Relaxed structures from a DFT study of a vacancy of Si next to a vacancy of Si in SiGe (F-43m)

They can include metastable forms and reference structures, such as a clean host or a free molecule. Learned potentials proposed many of the starting structures, and made any amorphous part.

A periodic cell (Ge108Si106), relaxed in HSE06:
214
Lattice="-0.0001 0 -16.6403 16.6402 0 0.0001 0 -16.6402 0" pbc="T T T"
Ge 0.01 -5.52 -16.637
Ge 5.556 -5.529 -16.631
Ge 8.327 -2.781 -16.631
Ge 13.844 -2.777 -16.63
Si 1.375 -15.375 -15.371
Si 6.923 -15.259 -15.264
Si 12.476 -15.258 -15.268
Si 4.143 -12.522 -15.287
Si 9.703 -12.485 -15.262
Si 15.259 -12.493 -15.27
Si 1.389 -9.701 -15.267
Si 6.922 -9.727 -15.265
Si 12.488 -9.709 -15.258
Si 4.161 -6.928 -15.257
Si 9.706 -6.947 -15.255
Si 15.263 -6.921 -15.257
Si 1.404 -4.135 -15.265
Si 4.171 -1.394 -15.257
Si 15.275 -1.401 -15.297
Si 6.945 -4.161 -15.242
Si 12.471 -4.17 -15.246
Si 9.711 -1.386 -15.249
Ge 0.005 -13.931 -13.938
Ge 5.541 -13.872 -13.878
Ge 11.092 -13.87 -13.872
Ge 2.771 -11.106 -13.893
Ge 8.317 -11.099 -13.87
Ge 13.875 -11.101 -13.872
Ge 0.007 -8.314 -13.871
Ge 5.544 -8.331 -13.873
Ge 11.1 -8.326 -13.865
Ge 8.329 -5.558 -13.858
Ge 2.779 -5.541 -13.868
Ge 13.872 -5.546 -13.862
Ge -0.001 -2.776 -13.876
Ge 5.556 -2.781 -13.86
Ge 11.097 -2.776 -13.86
Ge 2.77 -0.014 -13.891
Ge 8.314 -0.001 -13.873
Ge 13.878 -0.002 -13.896
Si 4.147 -15.254 -12.498
Si 9.703 -15.257 -12.484
Si 15.251 -15.259 -12.502
Si 1.381 -12.505 -12.526
Si 6.925 -12.485 -12.484
Si 12.48 -12.481 -12.486
Si 4.153 -9.716 -12.48
Si 9.705 -9.711 -12.482
Si 15.258 -9.703 -12.486
Si 1.392 -6.931 -12.476
Si 6.932 -6.947 -12.48
Si 12.486 -6.934 -12.476
Si 4.163 -4.161 -12.478
Si 9.715 -4.163 -12.472
Si 15.26 -4.157 -12.477
Si 1.385 -1.389 -12.491
Si 6.938 -1.386 -12.476
Si 12.495 -1.39 -12.483
Ge 2.768 -13.86 -11.114
Ge 8.314 -13.87 -11.095
Ge 13.868 -13.867 -11.102
Ge 0.005 -11.099 -11.111
Ge 5.543 -11.1 -11.087
Ge 11.093 -11.095 -11.094
Ge 2.777 -8.314 -11.078
Ge 8.322 -8.326 -11.087
Ge 13.875 -8.318 -11.088
Ge 5.548 -5.555 -11.094
Ge 0.008 -5.542 -11.086
Ge 11.105 -5.546 -11.081
Ge 2.774 -2.768 -11.099
Ge 8.327 -2.776 -11.09
Ge 13.881 -2.771 -11.083
Ge 5.535 0 -11.106
Ge 11.092 -0.002 -11.095
Ge 16.637 0.002 -11.109
Si 6.919 -15.258 -9.711
Si 12.477 -15.252 -9.71
Si 1.371 -15.235 -9.735
Si 4.148 -12.49 -9.701
Si 9.701 -12.481 -9.707
Si 15.252 -12.471 -9.714
Si 1.388 -9.706 -9.694
Si 6.928 -9.709 -9.699
Si 12.48 -9.703 -9.706
Si 4.161 -6.912 -9.679
Si 9.711 -6.934 -9.701
Si 15.263 -6.926 -9.695
Si 6.941 -4.17 -9.715
Si 12.495 -4.154 -9.692
Si 1.395 -4.146 -9.698
Si 4.154 -1.381 -9.711
Si 9.704 -1.39 -9.691
Si 15.268 -1.375 -9.696
Ge 2.755 -16.612 -8.355
Ge 13.867 -16.633 -8.32
Ge 5.536 -13.887 -8.309
Ge 11.085 -13.867 -8.319
Ge 16.636 -13.856 -8.329
Ge 2.77 -11.102 -8.305
Ge 8.314 -11.101 -8.311
Ge 13.869 -11.081 -8.318
Ge 0.014 -8.291 -8.292
Ge 5.547 -8.316 -8.308
Ge 11.099 -8.318 -8.312
Ge 2.781 -5.495 -8.277
Ge 8.325 -5.546 -8.315
Ge 13.889 -5.535 -8.298
Ge 0.025 -2.759 -8.3
Ge 5.557 -2.777 -8.343
Ge 11.104 -2.771 -8.305
Ge 8.291 -0.002 -8.309
Si 4.141 -15.292 -6.919
Si 9.685 -15.259 -6.936
Si 15.245 -15.233 -6.942
Si 1.386 -12.5 -6.917
Si 6.917 -12.493 -6.928
Si 12.472 -12.47 -6.935
Si 4.154 -9.702 -6.924
Si 9.701 -9.703 -6.929
Si 15.263 -9.695 -6.924
Si 1.399 -6.875 -6.884
Si 6.93 -6.921 -6.924
Si 12.491 -6.926 -6.924
Si 9.71 -4.157 -6.926
Si 4.177 -4.074 -6.878
Si 15.282 -4.134 -6.905
Si 6.89 -1.401 -6.912
Si 12.491 -1.375 -6.919
Si 1.403 -1.328 -6.92
Ge 13.858 -13.856 -5.551
Ge 11.078 0.002 -5.55
Ge -0.002 -16.592 -5.548
Ge 2.764 -13.91 -5.525
Ge 8.25 -13.931 -5.541
Ge 0.004 -11.096 -5.543
Ge 5.535 -11.1 -5.539
Ge 11.076 -11.099 -5.542
Ge 2.776 -8.303 -5.533
Ge 8.316 -8.314 -5.54
Ge 13.895 -8.291 -5.533
Ge 5.55 -5.52 -5.537
Ge 11.101 -5.542 -5.538
Ge 0.083 -5.406 -5.464
Ge 8.311 -2.776 -5.548
Ge 13.887 -2.759 -5.522
Ge 2.946 -2.495 -5.471
Ge 5.33 -0.205 -5.498
Si 6.816 -15.375 -4.172
Si 12.452 -15.235 -4.176
Si 4.149 -12.503 -4.161
Si 9.661 -12.505 -4.166
Si 15.27 -12.5 -4.161
Si 1.39 -9.703 -4.157
Si 6.92 -9.701 -4.158
Si 12.493 -9.706 -4.159
Si 4.155 -6.901 -4.154
Si 9.711 -6.931 -4.154
Si 12.489 -4.146 -4.151
Si 9.696 -1.389 -4.162
Si 1.452 -15.357 -4.094
Si 15.302 -6.875 -4.147
Si 6.922 -4.135 -4.143
Si 15.267 -1.328 -4.143
Si 1.507 -3.909 -4.039
Ge 13.832 -16.612 -2.792
Ge 0.022 -13.91 -2.783
Ge 5.492 -13.94 -2.782
Ge 11.073 -13.86 -2.779
Ge 2.77 -11.104 -2.777
Ge 8.294 -11.106 -2.775
Ge 13.882 -11.102 -2.776
Ge 0.014 -8.303 -2.77
Ge 5.535 -8.306 -2.772
Ge 11.109 -8.314 -2.769
Ge 2.79 -5.488 -2.757
Ge 8.319 -5.541 -2.767
Ge 13.909 -5.495 -2.765
Ge 11.088 -2.768 -2.773
Ge 5.526 -2.723 -2.789
Ge 2.729 -0.471 -2.818
Ge 8.296 -0.014 -2.777
Ge 0.076 -2.495 -2.6
Si 4.07 -15.405 -1.476
Si 9.689 -15.254 -1.4
Si 15.268 -15.292 -1.406
Si 1.386 -12.503 -1.398
Si 6.9 -12.522 -1.404
Si 12.486 -12.49 -1.398
Si 4.153 -9.708 -1.394
Si 9.707 -9.716 -1.393
Si 15.263 -9.702 -1.392
Si 1.393 -6.901 -1.392
Si 6.93 -6.928 -1.386
Si 12.508 -6.912 -1.385
Si 9.709 -4.161 -1.383
Si 4.169 -4.109 -1.378
Si 15.309 -4.075 -1.369
Si 6.93 -1.394 -1.375
Si 12.476 -1.381 -1.392
Ge 0.049 -0.205 -0.217
Ge 2.764 -13.94 -0.054
Ge 8.309 -13.872 -0.006
Ge 13.878 -13.887 -0.011
Ge 0.008 -11.101 -0.011
Ge 5.53 -11.117 -0.017
Ge 11.1 -11.1 -0.003
Ge 2.775 -8.306 -0.011
Ge 8.314 -8.331 -0.002
Ge 13.879 -8.316 0
Ge 11.093 -5.555 0.002
Ge 2.758 -2.723 -0.021
Ge 5.532 0 -0.014
Ge 11.081 0 -0.012

A periodic cell (Ge108Si106, charge +1, net moment 1 μB), relaxed in HSE06:
214
Lattice="-0.0001 0 -16.6403 16.6402 0 0.0001 0 -16.6402 0" pbc="T T T"
Ge 2.764 -8.329 -16.637
Ge 8.298 -8.336 -16.633
Ge 13.87 -8.341 -16.633
Ge 11.078 -5.576 -16.623
Ge 16.605 -5.568 -16.628
Ge 5.547 -5.549 -16.606
Ge 8.362 -2.791 -16.606
Ge 13.79 -2.808 -16.595
Ge 11.084 0 -16.632
Ge 2.856 -2.917 -16.489
Si 1.381 -15.424 -15.427
Si 4.128 -12.601 -15.367
Si 6.907 -15.259 -15.286
Si 12.48 -15.261 -15.256
Si 9.698 -12.486 -15.258
Si 15.264 -12.507 -15.268
Si 1.382 -9.727 -15.258
Si 6.906 -9.732 -15.259
Si 12.478 -9.722 -15.25
Si 4.169 -1.354 -15.261
Si 15.229 -1.437 -15.275
Si 9.686 -6.956 -15.241
Si 15.237 -6.954 -15.231
Si 4.147 -6.942 -15.247
Si 1.319 -4.192 -15.212
Si 6.943 -4.162 -15.24
Si 12.431 -4.191 -15.211
Si 9.718 -1.388 -15.226
Ge 0.022 -13.959 -13.966
Ge 5.526 -13.881 -13.896
Ge 11.089 -13.871 -13.871
Ge 2.772 -11.162 -13.929
Ge 8.311 -11.099 -13.87
Ge 13.873 -11.112 -13.872
Ge 5.536 -8.333 -13.862
Ge 11.09 -8.332 -13.859
Ge 16.638 -8.339 -13.858
Ge 5.545 -2.792 -13.86
Ge 2.751 -0.012 -13.882
Ge 8.297 -0.003 -13.881
Ge 13.868 -0.006 -13.875
Ge 2.78 -5.562 -13.841
Ge 8.314 -5.559 -13.843
Ge 13.855 -5.559 -13.844
Ge 11.079 -2.78 -13.825
Ge 16.605 -2.776 -13.835
Si 4.141 -15.255 -12.496
Si 9.692 -15.255 -12.491
Si 15.271 -15.27 -12.505
Si 1.381 -12.532 -12.534
Si 6.913 -12.485 -12.498
Si 12.478 -12.485 -12.484
Si 4.14 -9.736 -12.505
Si 9.696 -9.711 -12.478
Si 15.247 -9.719 -12.475
Si 1.368 -6.94 -12.463
Si 6.914 -6.937 -12.465
Si 12.468 -6.942 -12.461
Si 4.147 -4.153 -12.464
Si 1.379 -1.394 -12.475
Si 6.92 -1.376 -12.472
Si 12.487 -1.394 -12.467
Si 9.686 -4.161 -12.446
Si 15.236 -4.172 -12.449
Ge 5.525 -16.635 -11.094
Ge 11.084 -16.637 -11.095
Ge 2.765 -13.868 -11.101
Ge 8.308 -13.864 -11.106
Ge 13.881 -13.871 -11.114
Ge 0.006 -11.115 -11.116
Ge 5.54 -11.089 -11.104
Ge 11.092 -11.092 -11.096
Ge 2.774 -8.317 -11.086
Ge 8.316 -8.316 -11.087
Ge 13.866 -8.323 -11.08
Ge 5.536 -5.539 -11.071
Ge 11.09 -5.544 -11.07
Ge 16.638 -5.545 -11.065
Ge 2.764 -2.766 -11.075
Ge 8.296 -2.769 -11.066
Ge 13.868 -2.77 -11.063
Ge 0.002 0.001 -11.087
Si 1.385 -15.248 -9.701
Si 6.921 -15.244 -9.716
Si 12.488 -15.249 -9.722
Si 4.15 -12.467 -9.719
Si 9.697 -12.473 -9.717
Si 15.254 -12.48 -9.713
Si 1.375 -9.698 -9.705
Si 6.92 -9.694 -9.708
Si 12.472 -9.702 -9.701
Si 4.139 -6.899 -9.668
Si 9.696 -6.924 -9.692
Si 15.246 -6.928 -9.684
Si 12.477 -4.152 -9.68
Si 1.382 -4.146 -9.678
Si 6.904 -4.143 -9.67
Si 4.146 -1.372 -9.689
Si 9.696 -1.375 -9.687
Si 15.263 -1.379 -9.685
Ge 2.771 -16.619 -8.299
Ge 8.296 -16.622 -8.306
Ge 13.866 -16.631 -8.314
Ge 11.102 -13.854 -8.342
Ge 16.636 -13.862 -8.316
Ge 5.547 -13.842 -8.334
Ge 2.77 -11.079 -8.324
Ge 8.319 -11.074 -8.328
Ge 13.873 -11.081 -8.322
Ge 0.006 -8.288 -8.289
Ge 5.54 -8.3 -8.312
Ge 11.092 -8.307 -8.31
Ge 8.31 -5.532 -8.304
Ge 13.872 -5.532 -8.29
Ge 0.011 -2.755 -8.283
Ge 11.093 -2.762 -8.295
Ge 5.518 -2.744 -8.275
Ge 2.771 -5.474 -8.241
Si 9.718 -15.238 -6.956
Si 4.172 -15.22 -6.939
Si 15.241 -15.233 -6.923
Si 1.376 -12.464 -6.939
Si 6.937 -12.459 -6.944
Si 12.473 -12.46 -6.942
Si 4.15 -9.688 -6.933
Si 9.697 -9.685 -6.929
Si 15.254 -9.691 -6.924
Si 1.381 -6.871 -6.871
Si 6.912 -6.904 -6.917
Si 12.477 -6.919 -6.917
Si 9.696 -4.145 -6.916
Si 15.263 -4.136 -6.896
Si 6.908 -1.363 -6.894
Si 12.494 -1.372 -6.909
Si 1.384 -1.344 -6.888
Si 4.125 -4.036 -6.801
Ge 11.082 -16.63 -5.552
Ge 13.848 -13.852 -5.551
Ge 2.781 -13.845 -5.559
Ge 8.37 -13.819 -5.578
Ge 5.547 -11.074 -5.555
Ge 5.557 -16.555 -5.509
Ge 16.632 -16.613 -5.516
Ge 11.104 -11.059 -5.549
Ge 16.636 -11.087 -5.541
Ge 2.765 -8.303 -5.534
Ge 8.308 -8.296 -5.539
Ge 13.88 -8.291 -5.533
Ge 5.525 -5.507 -5.521
Ge 11.088 -5.532 -5.532
Ge 8.308 -2.754 -5.531
Ge 13.887 -2.759 -5.501
Ge 0.018 -5.443 -5.444
Ge 2.759 -2.56 -5.336
Si 1.412 -15.231 -4.175
Si 7.009 -15.2 -4.199
Si 12.45 -15.231 -4.172
Si 4.17 -12.471 -4.176
Si 15.243 -12.48 -4.169
Si 9.722 -12.443 -4.164
Si 1.385 -9.702 -4.155
Si 6.921 -9.688 -4.159
Si 12.489 -9.682 -4.153
Si 9.709 -1.378 -4.154
Si 4.141 -6.908 -4.148
Si 9.692 -6.912 -4.147
Si 15.268 -6.902 -4.133
Si 6.906 -4.117 -4.142
Si 12.48 -4.147 -4.142
Si 15.268 -1.347 -4.091
Si 1.372 -3.984 -3.978
Ge 4.114 -0.965 -3.793
Ge 8.327 -16.629 -2.776
Ge 13.814 -16.622 -2.782
Ge 5.549 -13.905 -2.828
Ge 11.082 -13.851 -2.773
Ge 16.635 -13.888 -2.79
Ge 2.771 -11.104 -2.783
Ge 8.297 -11.095 -2.78
Ge 13.867 -11.09 -2.772
Ge 0.002 -8.317 -2.763
Ge 5.525 -8.308 -2.768
Ge 11.084 -8.308 -2.765
Ge 2.751 -5.522 -2.75
Ge 8.297 -5.522 -2.759
Ge 13.868 -5.528 -2.756
Ge 11.083 -2.771 -2.762
Ge 5.551 -2.701 -2.726
Ge 16.634 -2.562 -2.488
Si 4.158 -15.548 -1.734
Si 15.268 -15.311 -1.417
Si 9.708 -15.249 -1.386
Si 1.393 -12.522 -1.418
Si 6.91 -12.506 -1.399
Si 12.494 -12.495 -1.39
Si 4.146 -9.714 -1.39
Si 9.697 -9.716 -1.386
Si 15.266 -9.722 -1.383
Si 1.379 -6.929 -1.369
Si 6.921 -6.931 -1.386
Si 12.487 -6.936 -1.367
Si 4.172 -4.151 -1.403
Si 9.715 -4.173 -1.373
Si 7.001 -1.409 -1.351
Si 12.464 -1.389 -1.373
Si 15.229 -4.128 -1.327
Ge 2.783 -14.078 -0.215
Ge 16.633 -0.271 -0.199
Ge 5.542 -0.019 -0.076
Ge 8.31 -13.871 -0.008
Ge 13.888 -13.902 -0.004
Ge 0.017 -11.126 -0.009
Ge 5.52 -11.126 -0.018
Ge 11.095 -11.108 -0.001

A periodic cell (Ge108Si106), relaxed in HSE06:
214
Lattice="-0.0001 0 -16.6403 16.6402 0 0.0001 0 -16.6402 0" pbc="T T T"
Ge 13.882 -8.341 -16.638
Ge 11.084 -5.582 -16.628
Ge 5.554 -5.549 -16.621
Ge 16.63 -5.549 -16.621
Ge 8.366 -2.799 -16.609
Ge 13.795 -2.814 -16.6
Ge 11.089 -0.005 -16.638
Si 1.383 -15.464 -15.461
Si 4.131 -12.613 -15.377
Si 6.91 -15.272 -15.294
Si 12.488 -15.266 -15.263
Si 9.705 -12.492 -15.264
Si 15.272 -12.517 -15.276
Si 1.391 -9.73 -15.266
Si 6.911 -9.739 -15.263
Si 12.489 -9.727 -15.257
Si 4.164 -1.416 -15.285
Si 15.246 -1.443 -15.294
Si 9.694 -6.964 -15.245
Si 4.159 -6.94 -15.25
Si 15.255 -6.949 -15.243
Si 1.386 -4.166 -15.248
Si 6.949 -4.173 -15.24
Si 12.437 -4.197 -15.216
Si 9.724 -1.395 -15.232
Ge 0.035 -13.983 -13.991
Ge 5.531 -13.891 -13.903
Ge 11.096 -13.878 -13.877
Ge 2.779 -11.17 -13.938
Ge 8.316 -11.106 -13.876
Ge 13.884 -11.119 -13.879
Ge 0.009 -8.339 -13.865
Ge 5.541 -8.337 -13.869
Ge 11.1 -8.338 -13.865
Ge 2.776 -5.556 -13.858
Ge 13.866 -5.564 -13.851
Ge 5.553 -2.788 -13.871
Ge 16.63 -2.794 -13.866
Ge 2.769 -0.039 -13.914
Ge 8.301 -0.011 -13.884
Ge 13.882 -0.017 -13.892
Ge 8.322 -5.565 -13.848
Ge 11.085 -2.786 -13.83
Si 4.14 -15.271 -12.514
Si 9.698 -15.262 -12.498
Si 15.28 -15.278 -12.517
Si 1.386 -12.547 -12.55
Si 6.918 -12.494 -12.505
Si 12.486 -12.491 -12.492
Si 4.147 -9.743 -12.511
Si 9.703 -9.717 -12.484
Si 15.257 -9.722 -12.484
Si 1.387 -6.942 -12.472
Si 6.922 -6.944 -12.469
Si 12.479 -6.946 -12.468
Si 4.159 -4.161 -12.477
Si 15.254 -4.172 -12.466
Si 1.387 -1.402 -12.495
Si 6.928 -1.392 -12.477
Si 12.498 -1.4 -12.477
Si 9.693 -4.168 -12.449
Ge 2.772 -13.879 -11.113
Ge 8.313 -13.872 -11.112
Ge 13.891 -13.878 -11.124
Ge 0.016 -11.123 -11.127
Ge 5.546 -11.097 -11.109
Ge 11.099 -11.099 -11.102
Ge 2.779 -8.325 -11.091
Ge 8.323 -8.322 -11.092
Ge 13.876 -8.328 -11.087
Ge 0.009 -5.55 -11.076
Ge 5.54 -5.543 -11.078
Ge 11.1 -5.549 -11.075
Ge 2.772 -2.773 -11.09
Ge 8.305 -2.773 -11.068
Ge 13.881 -2.777 -11.074
Ge 0.013 -0.009 -11.1
Ge 5.529 -0.004 -11.107
Ge 11.092 -0.004 -11.103
Si 1.391 -15.255 -9.71
Si 6.921 -15.252 -9.724
Si 12.496 -15.255 -9.731
Si 4.154 -12.476 -9.726
Si 9.702 -12.479 -9.724
Si 15.262 -12.485 -9.722
Si 1.384 -9.705 -9.71
Si 6.926 -9.7 -9.713
Si 12.48 -9.707 -9.707
Si 4.147 -6.904 -9.672
Si 9.703 -6.93 -9.697
Si 15.257 -6.931 -9.692
Si 12.488 -4.157 -9.687
Si 1.39 -4.149 -9.686
Si 6.91 -4.15 -9.674
Si 4.149 -1.379 -9.698
Si 9.704 -1.382 -9.693
Si 15.272 -1.384 -9.693
Ge 2.776 -16.626 -8.304
Ge 8.299 -16.629 -8.315
Ge 13.873 -16.636 -8.322
Ge 0.002 -13.867 -8.323
Ge 5.549 -13.851 -8.338
Ge 11.109 -13.86 -8.35
Ge 2.775 -11.087 -8.327
Ge 8.324 -11.081 -8.332
Ge 13.881 -11.085 -8.33
Ge 0.015 -8.289 -8.292
Ge 5.545 -8.306 -8.316
Ge 11.099 -8.312 -8.316
Ge 8.315 -5.538 -8.308
Ge 13.883 -5.535 -8.295
Ge 0.02 -2.759 -8.287
Ge 11.101 -2.767 -8.302
Ge 5.522 -2.749 -8.28
Ge 2.778 -5.478 -8.246
Si 9.72 -15.242 -6.966
Si 4.174 -15.227 -6.939
Si 15.248 -15.238 -6.93
Si 1.384 -12.472 -6.942
Si 6.939 -12.464 -6.949
Si 12.479 -12.464 -6.95
Si 4.154 -9.692 -6.935
Si 9.702 -9.689 -6.934
Si 15.261 -9.693 -6.93
Si 1.386 -6.867 -6.868
Si 6.917 -6.908 -6.919
Si 12.485 -6.923 -6.923
Si 9.703 -4.15 -6.921
Si 15.271 -4.139 -6.898
Si 6.912 -1.368 -6.898
Si 12.497 -1.377 -6.918
Si 1.388 -1.347 -6.888
Si 4.128 -4.038 -6.801
Ge 11.082 -16.634 -5.563
Ge 2.776 -13.859 -5.556
Ge 13.852 -13.856 -5.558
Ge 8.374 -13.824 -5.584
Ge 5.549 -11.082 -5.557
Ge 11.11 -11.062 -5.554
Ge 5.56 -16.564 -5.509
Ge 16.635 -16.613 -5.518
Ge 0.002 -11.091 -5.547
Ge 2.772 -8.302 -5.535
Ge 8.312 -8.302 -5.542
Ge 13.89 -8.291 -5.537
Ge 5.53 -5.51 -5.522
Ge 11.095 -5.537 -5.536
Ge 8.312 -2.761 -5.534
Ge 13.887 -2.759 -5.511
Ge 0.031 -5.429 -5.432
Ge 2.763 -2.559 -5.33
Si 1.429 -15.258 -4.157
Si 7.015 -15.207 -4.203
Si 12.445 -15.232 -4.182
Si 4.173 -12.482 -4.18
Si 15.249 -12.485 -4.175
Si 9.723 -12.445 -4.171
Si 1.391 -9.706 -4.159
Si 6.921 -9.691 -4.161
Si 12.497 -9.684 -4.159
Si 9.699 -6.917 -4.151
Si 9.713 -1.383 -4.16
Si 4.139 -6.901 -4.144
Si 15.277 -6.901 -4.135
Si 12.487 -4.152 -4.148
Si 6.91 -4.121 -4.141
Si 15.26 -1.348 -4.103
Si 1.376 -3.961 -3.95
Ge 4.128 -0.975 -3.782
Ge 8.33 -16.638 -2.778
Ge 13.808 -16.618 -2.796
Ge 5.553 -13.916 -2.83
Ge 11.083 -13.851 -2.78
Ge 16.636 -13.898 -2.802
Ge 2.776 -11.11 -2.787
Ge 8.301 -11.098 -2.785
Ge 13.874 -11.093 -2.778
Ge 0.013 -8.315 -2.765
Ge 5.529 -8.307 -2.77
Ge 11.093 -8.312 -2.769
Ge 8.302 -5.531 -2.762
Ge 13.882 -5.523 -2.757
Ge 11.089 -2.776 -2.768
Ge 2.769 -5.502 -2.735
Ge 5.549 -2.726 -2.712
Ge 16.63 -2.503 -2.465
Si 4.17 -15.57 -1.738
Si 9.712 -15.255 -1.392
Si 15.261 -15.311 -1.426
Si 1.397 -12.533 -1.427
Si 6.914 -12.514 -1.404
Si 12.498 -12.496 -1.397
Si 4.15 -9.716 -1.395
Si 9.705 -9.722 -1.39
Si 15.275 -9.725 -1.39
Si 1.387 -6.921 -1.372
Si 6.929 -6.938 -1.381
Si 12.498 -6.937 -1.373
Si 9.721 -4.179 -1.378
Si 4.165 -4.138 -1.351
Si 7.002 -1.417 -1.354
Si 12.471 -1.393 -1.381
Si 15.246 -4.122 -1.331
Ge 16.631 -0.31 -0.273
Ge 2.787 -14.096 -0.228
Ge 5.539 -0.042 -0.063
Ge 8.314 -13.879 -0.012
Ge 13.888 -13.903 -0.015
Ge 0.026 -11.132 -0.016
Ge 5.524 -11.133 -0.024
Ge 11.102 -11.112 -0.007
Ge 2.772 -8.325 0
Ge 8.306 -8.346 0
Ge 2.732 -2.77 -0.006
